Relaxed structures from a DFT study of Ru on Ta's site at the 1/2⟨111⟩ edge dislocation in Ta (Im-3m)

They can include metastable forms and reference structures, such as a clean host or a free molecule. Learned potentials proposed many of the starting structures, and made any amorphous part.

The defect in the dipole's cell (RuTa413), relaxed in PBEsol with the first 233 atoms held:
414
Lattice="32.7401 0 0 0.522 27.8847 -2.6796 0 0 8.0389" pbc="T T T"
Ta 11.855 17.828 -1.352
Ta 6.124 22.392 -1.351
Ta 9.01 22.459 -1.354
Ta 11.891 22.471 -1.352
Ta 3.021 26.77 -1.357
Ta 6.016 26.922 -1.368
Ta 8.977 27.024 -1.365
Ta 6.289 17.736 -1.341
Ta 9.064 17.816 -1.35
Ta 11.919 27.045 -1.347
Ta 14.866 26.98 -1.337
Ta 6.184 5.792 -0.051
Ta 9.29 5.956 -0.074
Ta 5.526 10.532 -0.064
Ta 8.22 10.731 -0.057
Ta 0.45 1.016 0.001
Ta 18.372 1.148 -0.014
Ta 3.452 1.175 -0.011
Ta 6.456 1.334 -0.024
Ta 15.372 1.312 -0.002
Ta 9.433 1.44 -0.022
Ta 12.394 1.43 0
Ta 24.4 5.441 -0.013
Ta 27.278 5.415 -0.011
Ta 30.16 5.448 -0.01
Ta 0.31 5.53 -0.017
Ta 21.514 5.519 -0.007
Ta 3.221 5.647 -0.031
Ta 18.609 5.633 0.006
Ta 15.654 5.775 0.022
Ta 32.836 10.195 -0.029
Ta 2.827 10.346 -0.049
Ta 16.301 10.52 0.037
Ta 13.612 10.721 0.035
Ta 10.917 10.816 -0.008
Ta 5.425 15.317 -0.012
Ta 8.166 15.443 -0.017
Ta 13.68 15.44 -0.005
Ta 10.923 15.487 -0.01
Ta 5.278 20.05 0.007
Ta 8.097 20.133 -0.005
Ta 13.757 20.134 -0.019
Ta 10.927 20.164 -0.012
Ta 5.075 24.625 -0.025
Ta 8.014 24.724 -0.022
Ta 13.852 24.733 -0.004
Ta 10.933 24.766 -0.014
Ta 12.561 5.95 0.053
Ta 7.46 8.271 1.176
Ta 10.058 8.4 1.231
Ta 26.304 3.124 1.326
Ta 29.222 3.143 1.336
Ta 23.382 3.18 1.318
Ta 32.152 3.226 1.341
Ta 20.44 3.291 1.316
Ta 2.375 3.358 1.334
Ta 17.459 3.445 1.331
Ta 5.379 3.523 1.317
Ta 14.437 3.62 1.349
Ta 8.407 3.675 1.308
Ta 11.422 3.705 1.332
Ta 26.337 7.727 1.329
Ta 29.168 7.74 1.324
Ta 23.509 7.775 1.338
Ta 31.992 7.807 1.313
Ta 2.052 7.918 1.29
Ta 4.8 8.064 1.252
Ta 4.556 12.866 1.307
Ta 7.261 13.045 1.297
Ta 10 13.134 1.318
Ta 7.211 17.77 1.335
Ta 9.994 17.827 1.328
Ta 12.784 17.816 1.326
Ta 4.193 22.325 1.336
Ta 7.087 22.419 1.327
Ta 9.971 22.469 1.326
Ta 12.85 22.462 1.329
Ta 4.022 26.824 1.318
Ta 15.854 26.941 1.343
Ta 7.006 26.964 1.311
Ta 9.959 27.041 1.319
Ta 12.899 27.032 1.338
Ta 20.7 7.869 1.353
Ta 17.931 8 1.388
Ta 15.235 8.176 1.435
Ta 15.479 12.982 1.357
Ta 12.756 13.113 1.352
Ta 4.455 17.65 1.35
Ta 12.629 8.385 1.503
Ta 4.202 5.692 2.644
Ta 7.202 5.856 2.614
Ta 10.363 5.958 2.646
Ta 1.011 10.242 2.645
Ta 3.728 10.404 2.624
Ta 6.424 10.602 2.617
Ta 9.121 10.777 2.63
Ta 1.449 1.067 2.677
Ta 4.454 1.229 2.664
Ta 16.371 1.258 2.674
Ta 7.45 1.376 2.654
Ta 13.385 1.398 2.68
Ta 10.42 1.453 2.664
Ta 25.359 5.426 2.667
Ta 28.238 5.42 2.67
Ta 22.477 5.488 2.669
Ta 31.122 5.47 2.668
Ta 1.277 5.566 2.659
Ta 19.581 5.592 2.681
Ta 16.645 5.724 2.694
Ta 13.601 5.907 2.734
Ta 17.199 10.456 2.713
Ta 14.51 10.66 2.716
Ta 11.815 10.803 2.696
Ta 3.613 15.205 2.676
Ta 6.336 15.366 2.664
Ta 14.595 15.405 2.675
Ta 9.084 15.467 2.664
Ta 11.843 15.481 2.672
Ta 6.216 20.083 2.682
Ta 9.04 20.15 2.671
Ta 11.871 20.161 2.666
Ta 3.096 24.533 2.661
Ta 6.058 24.664 2.655
Ta 8.988 24.746 2.66
Ta 14.828 24.707 2.678
Ta 11.906 24.763 2.67
Ta 8.321 8.349 3.827
Ta 5.696 8.124 3.917
Ta 27.276 3.122 4.009
Ta 21.424 3.248 3.995
Ta 24.357 3.154 4
Ta 30.196 3.165 4.017
Ta 0.395 3.265 4.02
Ta 3.371 3.411 4.008
Ta 18.457 3.39 4.005
Ta 6.389 3.582 3.99
Ta 15.448 3.561 4.022
Ta 9.412 3.696 3.997
Ta 12.428 3.689 4.02
Ta 27.281 7.724 4.008
Ta 0.189 7.84 3.988
Ta 21.633 7.833 4.026
Ta 24.45 7.754 4.015
Ta 30.111 7.757 4.001
Ta 2.975 7.963 3.957
Ta 10.906 8.393 4.021
Ta 2.755 12.745 3.994
Ta 5.456 12.93 3.983
Ta 8.17 13.087 3.979
Ta 10.92 13.139 4.009
Ta 13.668 13.081 4.038
Ta 5.37 17.695 4.024
Ta 8.136 17.797 4.011
Ta 10.925 17.831 4.008
Ta 13.711 17.797 4.004
Ta 5.159 22.36 4.012
Ta 8.049 22.442 4.005
Ta 13.809 22.446 4.009
Ta 10.931 22.473 4.006
Ta 2.019 26.716 4.007
Ta 5.021 26.875 3.994
Ta 16.845 26.896 4.022
Ta 7.993 26.998 3.992
Ta 10.939 27.048 4.005
Ta 13.882 27.01 4.021
Ta 18.849 7.953 4.055
Ta 16.126 8.109 4.093
Ta 13.497 8.335 4.184
Ta 17.372 1.202 5.349
Ta 5.456 1.284 5.339
Ta 8.444 1.413 5.335
Ta 26.318 5.417 5.347
Ta 29.198 5.43 5.35
Ta 23.439 5.462 5.347
Ta 32.085 5.498 5.346
Ta 2.246 5.605 5.333
Ta 5.189 5.74 5.317
Ta 8.249 5.922 5.276
Ta 1.921 10.292 5.318
Ta 4.627 10.466 5.299
Ta 7.32 10.672 5.3
Ta 10.018 10.806 5.327
Ta 7.25 15.409 5.342
Ta 10.004 15.482 5.346
Ta 12.814 20.15 5.343
Ta 9.983 20.16 5.349
Ta 4.088 24.581 5.337
Ta 7.038 24.697 5.336
Ta 9.961 24.76 5.342
Ta 32.195 0.968 5.363
Ta 2.45 1.121 5.352
Ta 11.407 1.449 5.353
Ta 14.378 1.357 5.36
Ta 20.549 5.554 5.356
Ta 17.63 5.677 5.368
Ta 14.644 5.837 5.394
Ta 11.507 5.959 5.377
Ta 18.097 10.394 5.388
Ta 15.404 10.589 5.397
Ta 12.712 10.77 5.39
Ta 4.518 15.263 5.351
Ta 12.762 15.465 5.354
Ta 4.345 20.013 5.374
Ta 7.156 20.11 5.358
Ta 12.879 24.753 5.352
Ta 9.189 8.391 6.52
Ta 3.892 8.011 6.624
Ta 6.586 8.191 6.572
Ta 25.331 3.135 6.682
Ta 28.249 3.129 6.692
Ta 22.405 3.211 6.675
Ta 31.172 3.193 6.699
Ta 1.382 3.31 6.697
Ta 19.451 3.338 6.679
Ta 4.373 3.466 6.682
Ta 16.456 3.501 6.696
Ta 7.401 3.637 6.664
Ta 10.419 3.708 6.684
Ta 13.432 3.663 6.708
Ta 25.393 7.737 6.691
Ta 28.225 7.728 6.686
Ta 22.569 7.802 6.701
Ta 31.052 7.78 6.677
Ta 1.123 7.877 6.66
Ta 19.771 7.909 6.722
Ta 3.656 12.804 6.67
Ta 6.357 12.991 6.659
Ta 14.575 13.037 6.719
Ta 9.083 13.117 6.666
Ta 11.839 13.132 6.7
Ta 17.023 8.051 6.76
Ta 14.357 8.252 6.83
Ta 11.758 8.401 6.805
Ta 25.494 17.124 -1.374
Ta 22.804 17.307 -1.391
Ta 20.115 17.498 -1.386
Ta 17.395 17.652 -1.371
Ta 14.637 17.77 -1.358
Ta 26.665 21.905 -1.405
Ta 23.57 22.037 -1.376
Ta 20.582 22.207 -1.362
Ta 17.661 22.331 -1.356
Ta 14.77 22.425 -1.35
Ta 26.797 26.424 -1.359
Ta 23.835 26.518 -1.366
Ta 20.843 26.68 -1.354
Ta 28.189 17.089 -1.339
Ta 30.883 17.228 -1.308
Ta 0.834 17.429 -1.307
Ta 3.544 17.599 -1.324
Ta 29.957 21.961 -1.291
Ta 33.023 22.152 -1.327
Ta 3.224 22.285 -1.34
Ta 29.761 26.472 -1.34
Ta 32.752 26.607 -1.345
Ta 17.843 26.845 -1.34
Ta 24.728 19.528 -0.103
Ta 22.1 19.775 -0.074
Ta 27.268 0.835 -0.009
Ta 24.329 0.87 -0.024
Ta 30.214 0.89 0.002
Ta 21.369 0.987 -0.027
Ta 24.497 10.093 -0.008
Ta 27.282 10.059 -0.012
Ta 30.069 10.095 -0.016
Ta 21.732 10.194 0.005
Ta 19 10.338 0.022
Ta 24.542 14.81 -0.036
Ta 27.288 14.762 -0.008
Ta 30.034 14.808 0.014
Ta 21.823 14.97 -0.034
Ta 32.746 14.968 0.013
Ta 2.709 15.147 0
Ta 19.127 15.148 -0.022
Ta 16.419 15.314 -0.01
Ta 27.305 19.502 -0.042
Ta 2.491 19.928 0.033
Ta 19.365 19.935 -0.047
Ta 16.577 20.053 -0.028
Ta 25.78 24.174 -0.022
Ta 28.798 24.183 -0.008
Ta 22.761 24.318 -0.021
Ta 31.826 24.311 -0.001
Ta 2.1 24.481 -0.015
Ta 19.756 24.496 -0.006
Ta 16.786 24.638 0.003
Ta 32.507 19.773 0.068
Ta 29.878 19.55 0.16
Ta 26.363 12.414 1.324
Ta 29.122 12.427 1.332
Ta 23.611 12.486 1.323
Ta 31.868 12.529 1.331
Ta 20.885 12.629 1.333
Ta 1.851 12.688 1.319
Ta 18.179 12.799 1.347
Ta 26.376 17.124 1.323
Ta 23.676 17.207 1.281
Ta 21.008 17.443 1.297
Ta 18.302 17.602 1.304
Ta 15.557 17.735 1.317
Ta 27.907 21.932 1.327
Ta 24.616 21.955 1.268
Ta 1.27 22.199 1.347
Ta 21.562 22.151 1.309
Ta 18.625 22.293 1.32
Ta 15.731 22.398 1.327
Ta 27.783 26.42 1.334
Ta 24.828 26.473 1.315
Ta 30.756 26.512 1.34
Ta 21.845 26.622 1.323
Ta 1.018 26.663 1.33
Ta 18.843 26.791 1.336
Ta 29.069 17.133 1.359
Ta 31.772 17.305 1.379
Ta 1.732 17.491 1.369
Ta 31.023 22.039 1.371
Ru 25.553 19.39 2.546
Ta 22.729 14.91 2.647
Ta 23.045 19.712 2.582
Ta 20.292 19.892 2.616
Ta 17.512 20.017 2.647
Ta 23.786 24.239 2.647
Ta 25.311 0.849 2.659
Ta 28.248 0.842 2.678
Ta 22.36 0.941 2.652
Ta 31.201 0.924 2.684
Ta 19.374 1.093 2.661
Ta 25.423 10.075 2.67
Ta 28.211 10.065 2.667
Ta 30.995 10.123 2.66
Ta 22.651 10.155 2.679
Ta 19.906 10.286 2.695
Ta 25.452 14.784 2.65
Ta 28.203 14.762 2.674
Ta 30.941 14.856 2.695
Ta 0.906 15.03 2.686
Ta 20.028 15.094 2.655
Ta 17.324 15.262 2.667
Ta 28.03 19.502 2.746
Ta 0.648 19.83 2.735
Ta 3.408 19.972 2.704
Ta 14.701 20.111 2.658
Ta 26.783 24.147 2.67
Ta 29.803 24.211 2.685
Ta 20.758 24.434 2.67
Ta 32.834 24.372 2.674
Ta 17.772 24.594 2.682
Ta 30.698 19.641 2.808
Ta 25.625 21.851 3.892
Ta 27.283 12.407 4.006
Ta 30.04 12.45 4.012
Ta 24.526 12.457 4.004
Ta 21.792 12.579 4.007
Ta 32.78 12.578 4.007
Ta 19.081 12.742 4.022
Ta 16.381 12.922 4.033
Ta 27.305 17.063 4.004
Ta 24.604 17.195 3.956
Ta 29.986 17.175 4.04
Ta 21.919 17.38 3.965
Ta 2.638 17.547 4.042
Ta 19.213 17.557 3.977
Ta 16.479 17.696 3.993
Ta 28.946 21.922 4.044
Ta 22.563 22.103 3.979
Ta 32.037 22.1 4.04
Ta 2.252 22.243 4.024
Ta 19.597 22.25 3.996
Ta 16.696 22.366 4.006
Ta 25.815 26.44 3.996
Ta 28.768 26.438 4.019
Ta 22.848 26.562 3.997
Ta 31.749 26.554 4.019
Ta 19.843 26.734 4.01
Ta 32.676 17.365 4.055
Ta 26.424 19.434 5.238
Ta 23.847 19.648 5.238
Ta 26.29 0.836 5.344
Ta 23.347 0.9 5.333
Ta 20.373 1.037 5.337
Ta 26.35 10.062 5.348
Ta 29.141 10.075 5.346
Ta 31.917 10.156 5.336
Ta 26.369 14.757 5.343
Ta 23.636 14.868 5.321
Ta 20.93 15.033 5.329
Ta 18.229 15.208 5.341
Ta 21.193 19.838 5.279
Ta 18.439 19.979 5.32
Ta 15.639 20.084 5.335
Ta 24.791 24.191 5.325
Ta 27.787 24.161 5.347
Ta 1.099 24.425 5.35
Ta 21.762 24.379 5.345
Ta 29.23 0.863 5.36
Ta 23.571 10.12 5.354
Ta 20.817 10.239 5.369
Ta 29.126 14.776 5.367
Ta 31.847 14.905 5.375
Ta 1.807 15.089 5.362
Ta 15.509 15.362 5.353
Ta 31.61 19.705 5.447
Ta 1.57 19.881 5.402
Ta 30.806 24.247 5.367
Ta 18.763 24.546 5.358
Ta 15.806 24.675 5.36
Ta 29 19.504 5.482
Ta 25.444 12.43 6.683
Ta 28.205 12.41 6.689
Ta 22.697 12.529 6.683
Ta 30.956 12.485 6.692
Ta 0.948 12.63 6.683
Ta 19.981 12.686 6.698
Ta 17.279 12.859 6.708

The defect in the dipole's cell (RuTa413), relaxed in PBEsol with the first 234 atoms held:
414
Lattice="32.7401 0 0 0.522 27.8847 -2.6796 0 0 8.0389" pbc="T T T"
Ta 11.855 17.828 -1.352
Ta 14.636 17.769 -1.359
Ta 6.124 22.392 -1.351
Ta 14.77 22.425 -1.352
Ta 9.01 22.459 -1.354
Ta 11.891 22.471 -1.352
Ta 3.021 26.77 -1.357
Ta 6.016 26.922 -1.368
Ta 8.977 27.024 -1.365
Ta 6.289 17.736 -1.341
Ta 9.064 17.816 -1.35
Ta 17.841 26.846 -1.341
Ta 11.919 27.045 -1.347
Ta 14.866 26.98 -1.337
Ta 6.184 5.792 -0.051
Ta 9.29 5.956 -0.074
Ta 5.526 10.532 -0.064
Ta 8.22 10.731 -0.057
Ta 0.45 1.016 0.001
Ta 18.372 1.148 -0.014
Ta 3.452 1.175 -0.011
Ta 6.456 1.334 -0.024
Ta 15.372 1.312 -0.002
Ta 9.433 1.44 -0.022
Ta 12.394 1.43 0
Ta 24.4 5.441 -0.013
Ta 27.278 5.415 -0.011
Ta 30.16 5.448 -0.01
Ta 0.31 5.53 -0.017
Ta 21.514 5.519 -0.007
Ta 3.221 5.647 -0.031
Ta 18.609 5.633 0.006
Ta 15.654 5.775 0.022
Ta 2.827 10.346 -0.049
Ta 18.999 10.337 0.022
Ta 16.301 10.52 0.037
Ta 13.612 10.721 0.035
Ta 10.917 10.816 -0.008
Ta 5.425 15.317 -0.012
Ta 8.166 15.443 -0.017
Ta 13.68 15.44 -0.005
Ta 10.923 15.487 -0.01
Ta 5.278 20.05 0.007
Ta 8.097 20.133 -0.005
Ta 13.757 20.134 -0.019
Ta 10.927 20.164 -0.012
Ta 5.075 24.625 -0.025
Ta 8.014 24.724 -0.022
Ta 13.852 24.733 -0.004
Ta 10.933 24.766 -0.014
Ta 12.561 5.95 0.053
Ta 7.46 8.271 1.176
Ta 10.058 8.4 1.231
Ta 26.304 3.124 1.326
Ta 29.222 3.143 1.336
Ta 23.382 3.18 1.318
Ta 32.152 3.226 1.341
Ta 20.44 3.291 1.316
Ta 2.375 3.358 1.334
Ta 17.459 3.445 1.331
Ta 5.379 3.523 1.317
Ta 14.437 3.62 1.349
Ta 8.407 3.675 1.308
Ta 11.422 3.705 1.332
Ta 26.337 7.727 1.329
Ta 29.168 7.74 1.324
Ta 23.509 7.775 1.338
Ta 31.992 7.807 1.313
Ta 2.052 7.918 1.29
Ta 4.8 8.064 1.252
Ta 4.556 12.866 1.307
Ta 7.261 13.045 1.297
Ta 10 13.134 1.318
Ta 7.211 17.77 1.335
Ta 9.994 17.827 1.328
Ta 12.784 17.816 1.326
Ta 7.087 22.419 1.327
Ta 9.971 22.469 1.326
Ta 12.85 22.462 1.329
Ta 4.022 26.824 1.318
Ta 15.854 26.941 1.343
Ta 7.006 26.964 1.311
Ta 9.959 27.041 1.319
Ta 12.899 27.032 1.338
Ta 20.7 7.869 1.353
Ta 17.931 8 1.388
Ta 15.235 8.176 1.435
Ta 15.479 12.982 1.357
Ta 12.756 13.113 1.352
Ta 12.629 8.385 1.503
Ta 4.202 5.692 2.644
Ta 7.202 5.856 2.614
Ta 10.363 5.958 2.646
Ta 1.011 10.242 2.645
Ta 3.728 10.404 2.624
Ta 6.424 10.602 2.617
Ta 9.121 10.777 2.63
Ta 1.449 1.067 2.677
Ta 19.371 1.094 2.661
Ta 4.454 1.229 2.664
Ta 16.371 1.258 2.674
Ta 7.45 1.376 2.654
Ta 13.385 1.398 2.68
Ta 10.42 1.453 2.664
Ta 25.359 5.426 2.667
Ta 28.238 5.42 2.67
Ta 22.477 5.488 2.669
Ta 31.122 5.47 2.668
Ta 1.277 5.566 2.659
Ta 19.581 5.592 2.681
Ta 16.645 5.724 2.694
Ta 13.601 5.907 2.734
Ta 17.199 10.456 2.713
Ta 14.51 10.66 2.716
Ta 11.815 10.803 2.696
Ta 6.336 15.366 2.664
Ta 14.595 15.405 2.675
Ta 9.084 15.467 2.664
Ta 11.843 15.481 2.672
Ta 6.216 20.083 2.682
Ta 9.04 20.15 2.671
Ta 14.699 20.112 2.657
Ta 11.871 20.161 2.666
Ta 6.058 24.664 2.655
Ta 8.988 24.746 2.66
Ta 14.828 24.707 2.678
Ta 11.906 24.763 2.67
Ta 8.321 8.349 3.827
Ta 5.696 8.124 3.917
Ta 27.276 3.122 4.009
Ta 21.424 3.248 3.995
Ta 24.357 3.154 4
Ta 30.196 3.165 4.017
Ta 0.395 3.265 4.02
Ta 3.371 3.411 4.008
Ta 18.457 3.39 4.005
Ta 6.389 3.582 3.99
Ta 15.448 3.561 4.022
Ta 9.412 3.696 3.997
Ta 12.428 3.689 4.02
Ta 27.281 7.724 4.008
Ta 0.189 7.84 3.988
Ta 21.633 7.833 4.026
Ta 24.45 7.754 4.015
Ta 30.111 7.757 4.001
Ta 2.975 7.963 3.957
Ta 10.906 8.393 4.021
Ta 5.456 12.93 3.983
Ta 16.379 12.921 4.033
Ta 8.17 13.087 3.979
Ta 10.92 13.139 4.009
Ta 13.668 13.081 4.038
Ta 5.37 17.695 4.024
Ta 8.136 17.797 4.011
Ta 10.925 17.831 4.008
Ta 13.711 17.797 4.004
Ta 5.159 22.36 4.012
Ta 8.049 22.442 4.005
Ta 13.809 22.446 4.009
Ta 10.931 22.473 4.006
Ta 5.021 26.875 3.994
Ta 16.845 26.896 4.022
Ta 7.993 26.998 3.992
Ta 10.939 27.048 4.005
Ta 13.882 27.01 4.021
Ta 18.849 7.953 4.055
Ta 16.126 8.109 4.093
Ta 13.497 8.335 4.184
Ta 17.372 1.202 5.349
Ta 5.456 1.284 5.339
Ta 8.444 1.413 5.335
Ta 26.318 5.417 5.347
Ta 29.198 5.43 5.35
Ta 23.439 5.462 5.347
Ta 32.085 5.498 5.346
Ta 2.246 5.605 5.333
Ta 5.189 5.74 5.317
Ta 8.249 5.922 5.276
Ta 1.921 10.292 5.318
Ta 4.627 10.466 5.299
Ta 7.32 10.672 5.3
Ta 10.018 10.806 5.327
Ta 7.25 15.409 5.342
Ta 10.004 15.482 5.346
Ta 12.814 20.15 5.343
Ta 9.983 20.16 5.349
Ta 4.088 24.581 5.337
Ta 7.038 24.697 5.336
Ta 9.961 24.76 5.342
Ta 32.195 0.968 5.363
Ta 2.45 1.121 5.352
Ta 11.407 1.449 5.353
Ta 14.378 1.357 5.36
Ta 20.549 5.554 5.356
Ta 17.63 5.677 5.368
Ta 14.644 5.837 5.394
Ta 11.507 5.959 5.377
Ta 18.097 10.394 5.388
Ta 15.404 10.589 5.397
Ta 12.712 10.77 5.39
Ta 4.518 15.263 5.351
Ta 15.508 15.362 5.352
Ta 12.762 15.465 5.354
Ta 7.156 20.11 5.358
Ta 15.805 24.675 5.359
Ta 12.879 24.753 5.352
Ta 9.189 8.391 6.52
Ta 3.892 8.011 6.624
Ta 6.586 8.191 6.572
Ta 25.331 3.135 6.682
Ta 28.249 3.129 6.692
Ta 22.405 3.211 6.675
Ta 31.172 3.193 6.699
Ta 1.382 3.31 6.697
Ta 19.451 3.338 6.679
Ta 4.373 3.466 6.682
Ta 16.456 3.501 6.696
Ta 7.401 3.637 6.664
Ta 10.419 3.708 6.684
Ta 13.432 3.663 6.708
Ta 25.393 7.737 6.691
Ta 28.225 7.728 6.686
Ta 22.569 7.802 6.701
Ta 31.052 7.78 6.677
Ta 1.123 7.877 6.66
Ta 19.771 7.909 6.722
Ta 3.656 12.804 6.67
Ta 6.357 12.991 6.659
Ta 14.575 13.037 6.719
Ta 9.083 13.117 6.666
Ta 11.839 13.132 6.7
Ta 17.023 8.051 6.76
Ta 14.357 8.252 6.83
Ta 11.758 8.401 6.805
Ta 25.506 17.145 -1.389
Ta 22.817 17.32 -1.39
Ta 20.116 17.503 -1.385
Ta 17.395 17.651 -1.371
Ta 26.635 21.829 -1.429
Ta 23.557 22.055 -1.373
Ta 20.572 22.206 -1.363
Ta 17.66 22.331 -1.355
Ta 26.8 26.42 -1.36
Ta 23.843 26.516 -1.364
Ta 20.843 26.681 -1.352
Ta 28.208 17.072 -1.338
Ta 30.884 17.237 -1.319
Ta 0.834 17.43 -1.31
Ta 3.545 17.6 -1.325
Ta 29.981 21.963 -1.319
Ta 33.03 22.149 -1.33
Ta 3.225 22.285 -1.342
Ta 29.755 26.465 -1.341
Ta 32.748 26.604 -1.346
Ta 24.712 19.575 -0.138
Ta 22.09 19.783 -0.086
Ta 27.269 0.833 -0.011
Ta 24.331 0.869 -0.023
Ta 30.214 0.888 0.002
Ta 21.369 0.987 -0.026
Ta 24.496 10.092 -0.008
Ta 27.281 10.059 -0.011
Ta 30.069 10.096 -0.016
Ta 21.732 10.195 0.006
Ta 32.835 10.197 -0.029
Ta 27.288 14.748 -0.007
Ta 24.543 14.821 -0.034
Ta 30.038 14.81 0.011
Ta 21.831 14.974 -0.03
Ta 32.749 14.966 0.01
Ta 2.708 15.149 -0.002
Ta 19.131 15.151 -0.022
Ta 16.419 15.313 -0.01
Ta 27.282 19.43 -0.029
Ta 2.488 19.929 0.028
Ta 19.361 19.935 -0.047
Ta 16.575 20.053 -0.028
Ta 25.79 24.161 -0.028
Ta 28.794 24.176 -0.012
Ta 22.766 24.323 -0.014
Ta 31.82 24.303 -0.003
Ta 2.1 24.481 -0.017
Ta 19.756 24.496 -0.004
Ta 16.786 24.638 0.002
Ta 29.865 19.555 0.117
Ta 32.501 19.77 0.06
Ta 26.364 12.413 1.326
Ta 29.125 12.426 1.331
Ta 23.609 12.486 1.324
Ta 31.87 12.53 1.33
Ta 20.885 12.631 1.335
Ta 1.852 12.688 1.318
Ta 18.18 12.799 1.346
Ta 26.393 17.084 1.318
Ta 23.698 17.24 1.297
Ta 21.012 17.438 1.294
Ta 4.454 17.649 1.349
Ta 18.306 17.604 1.305
Ta 15.559 17.736 1.317
Ta 27.801 21.913 1.309
Ta 24.61 21.973 1.301
Ta 1.269 22.199 1.343
Ta 21.566 22.16 1.32
Ta 4.193 22.324 1.334
Ta 18.628 22.293 1.323
Ta 15.731 22.398 1.328
Ta 27.784 26.422 1.327
Ta 24.827 26.477 1.315
Ta 30.757 26.512 1.337
Ta 21.842 26.626 1.323
Ta 1.015 26.662 1.329
Ta 18.84 26.792 1.336
Ta 29.087 17.125 1.351
Ta 31.779 17.298 1.371
Ta 1.733 17.491 1.366
Ta 31.001 22.028 1.36
Ta 22.725 14.911 2.647
Ta 25.588 19.461 2.577
Ta 22.991 19.714 2.598
Ta 20.282 19.888 2.626
Ta 17.51 20.017 2.648
Ta 25.312 0.848 2.659
Ta 28.248 0.842 2.675
Ta 22.36 0.941 2.651
Ta 31.202 0.925 2.682
Ta 25.424 10.073 2.67
Ta 28.212 10.063 2.667
Ta 30.995 10.124 2.659
Ta 22.65 10.154 2.681
Ta 19.906 10.286 2.696
Ta 25.453 14.775 2.65
Ta 28.206 14.768 2.68
Ta 30.941 14.856 2.693
Ta 0.905 15.031 2.687
Ta 20.027 15.09 2.656
Ta 3.611 15.206 2.674
Ta 17.325 15.261 2.667
Ta 28.15 19.507 2.731
Ta 0.666 19.831 2.729
Ta 3.415 19.973 2.7
Ta 26.787 24.156 2.664
Ta 29.805 24.212 2.67
Ta 23.771 24.258 2.658
Ta 20.752 24.44 2.671
Ta 32.834 24.369 2.67
Ta 3.096 24.534 2.659
Ta 17.77 24.595 2.683
Ta 30.74 19.629 2.803
Ta 27.284 12.409 4.006
Ta 24.527 12.451 4.004
Ta 30.04 12.455 4.011
Ta 21.791 12.577 4.01
Ta 32.778 12.58 4.007
Ta 2.753 12.747 3.993
Ta 19.079 12.741 4.024
Ta 24.571 17.145 3.973
Ta 27.276 17.105 4.02
Ta 29.968 17.189 4.043
Ta 21.907 17.382 3.979
Ta 2.635 17.548 4.04
Ta 19.21 17.55 3.981
Ta 16.476 17.695 3.993
Ta 25.707 21.888 3.956
Ta 28.984 21.957 4.017
Ta 22.556 22.102 3.99
Ta 32.035 22.097 4.033
Ta 2.25 22.244 4.02
Ta 19.595 22.251 3.997
Ta 16.693 22.366 4.005
Ta 25.818 26.44 3.997
Ta 28.769 26.434 4.018
Ta 22.847 26.567 4
Ta 31.752 26.556 4.016
Ta 2.02 26.717 4.005
Ta 19.843 26.735 4.013
Ta 32.67 17.374 4.054
Ta 23.945 19.655 5.247
Ta 26.291 0.836 5.344
Ta 23.347 0.902 5.333
Ta 20.372 1.039 5.337
Ta 26.352 10.064 5.348
Ta 29.141 10.077 5.346
Ta 31.917 10.158 5.335
Ta 26.369 14.763 5.34
Ta 23.634 14.857 5.329
Ta 20.929 15.037 5.334
Ta 18.229 15.206 5.343
Ru 26.428 19.331 5.283
Ta 21.208 19.844 5.288
Ta 18.444 19.978 5.32
Ta 15.641 20.083 5.334
Ta 24.794 24.187 5.326
Ta 1.099 24.427 5.346
Ta 21.761 24.379 5.346
Ta 29.23 0.861 5.361
Ta 23.572 10.121 5.355
Ta 20.816 10.238 5.37
Ta 29.121 14.782 5.361
Ta 31.845 14.913 5.371
Ta 1.806 15.092 5.361
Ta 31.581 19.714 5.449
Ta 1.56 19.883 5.399
Ta 4.339 20.012 5.373
Ta 27.78 24.137 5.353
Ta 30.806 24.251 5.361
Ta 18.759 24.547 5.36
Ta 28.896 19.534 5.464
Ta 25.444 12.43 6.686
Ta 28.203 12.411 6.688
Ta 22.7 12.532 6.685
Ta 30.956 12.486 6.69
Ta 0.948 12.632 6.681
Ta 19.983 12.687 6.698
Ta 17.281 12.859 6.709
